Relaxed structures: P4/nmm ThOSe(001) on P-3m1 SnSe2(0001)

5 cells of ThOSe(001) on 6 of SnSe2(0001), with [100] along [11-20]; the film is strained by −1.1% and −4.9% in the plane and +3.6% along its normal. The learned potential PET-MAD placed the film on the substrate, for up to three pairs of terminations. DFT then relaxed up to 6 Å on each side of the interface, with the rest of the substrate held and the rest of the film rigid, and the same atoms of each slab alone.

The strained slab of P4/nmm ThOSe(001) alone (40 O, 40 Se and 40 Th atoms), relaxed in r2SCAN+rVV10:
120
Lattice="3.8345 0 0 0 19.9247 0 0 0 40.32" pbc="T T F"
Se 2.703 2.819 6.478
Se 2.703 6.804 6.478
Se 2.703 10.789 6.479
Se 2.703 14.774 6.478
Se 2.703 18.758 6.478
Th 0.785 0.826 7.836
Th 0.785 4.811 7.837
Th 0.786 8.796 7.837
Th 0.785 12.781 7.837
Th 0.785 16.766 7.837
O 2.703 0.827 9.206
O 0.786 2.818 9.215
O 2.703 4.812 9.206
O 0.786 6.803 9.216
O 2.703 8.797 9.206
O 0.786 10.788 9.215
O 2.703 12.782 9.206
O 0.786 14.774 9.215
O 2.703 16.767 9.206
O 0.786 18.758 9.216
Th 2.704 2.82 10.581
Th 2.704 6.804 10.581
Th 2.704 10.79 10.581
Th 2.704 14.774 10.581
Th 2.704 18.759 10.581
Se 0.786 0.827 11.862
Se 0.786 4.812 11.862
Se 0.786 8.797 11.862
Se 0.786 12.782 11.862
Se 0.786 16.767 11.862
Se 2.704 2.82 13.863
Se 2.704 6.805 13.863
Se 2.704 10.79 13.863
Se 2.704 14.774 13.863
Se 2.704 18.759 13.863
Th 0.785 0.828 15.137
Th 0.785 4.813 15.137
Th 0.785 8.798 15.137
Th 0.785 12.783 15.137
Th 0.785 16.768 15.137
O 2.703 0.828 16.514
O 0.785 2.821 16.513
O 2.703 4.813 16.514
O 0.785 6.806 16.513
O 2.703 8.798 16.514
O 0.785 10.791 16.513
O 2.703 12.783 16.514
O 0.785 14.775 16.513
O 2.703 16.768 16.514
O 0.785 18.76 16.513
Th 2.703 2.82 17.888
Th 2.703 6.805 17.888
Th 2.703 10.79 17.888
Th 2.703 14.775 17.888
Th 2.703 18.76 17.888
Se 0.786 0.827 19.161
Se 0.786 4.812 19.161
Se 0.786 8.797 19.161
Se 0.786 12.782 19.161
Se 0.786 16.767 19.161
Se 2.704 2.82 21.162
Se 2.704 6.805 21.162
Se 2.704 10.79 21.162
Se 2.704 14.774 21.162
Se 2.704 18.759 21.162
Th 0.785 0.828 22.435
Th 0.785 4.813 22.435
Th 0.785 8.798 22.435
Th 0.785 12.783 22.435
Th 0.785 16.768 22.435
O 2.703 0.828 23.812
O 0.785 2.821 23.811
O 2.703 4.813 23.812
O 0.785 6.806 23.811
O 2.703 8.798 23.812
O 0.785 10.791 23.811
O 2.703 12.783 23.812
O 0.785 14.775 23.811
O 2.703 16.768 23.812
O 0.785 18.76 23.811
Th 2.703 2.82 25.187
Th 2.703 6.805 25.187
Th 2.703 10.79 25.187
Th 2.703 14.775 25.187
Th 2.703 18.76 25.187
Se 0.786 0.827 26.459
Se 0.786 4.812 26.459
Se 0.786 8.797 26.459
Se 0.786 12.782 26.459
Se 0.786 16.767 26.459
Se 2.704 2.82 28.46
Se 2.704 6.805 28.46
Se 2.704 10.79 28.46
Se 2.704 14.774 28.46
Se 2.704 18.759 28.46
Th 0.786 0.829 29.711
Th 0.786 4.814 29.711
Th 0.786 8.799 29.711
Th 0.786 12.784 29.711
Th 0.786 16.769 29.711
O 2.707 0.827 31.091
O 0.789 2.82 31.09
O 2.707 4.812 31.091
O 0.789 6.805 31.09
O 2.707 8.797 31.091
O 0.789 10.79 31.09
O 2.707 12.782 31.091
O 0.789 14.775 31.09
O 2.707 16.767 31.091
O 0.789 18.76 31.09
Th 2.704 2.817 32.437
Th 2.704 6.802 32.437
Th 2.704 10.787 32.437
Th 2.704 14.772 32.437
Th 2.704 18.757 32.437
Se 0.786 0.827 33.777
Se 0.786 4.811 33.777
Se 0.786 8.796 33.777
Se 0.786 12.781 33.777
Se 0.786 16.766 33.777
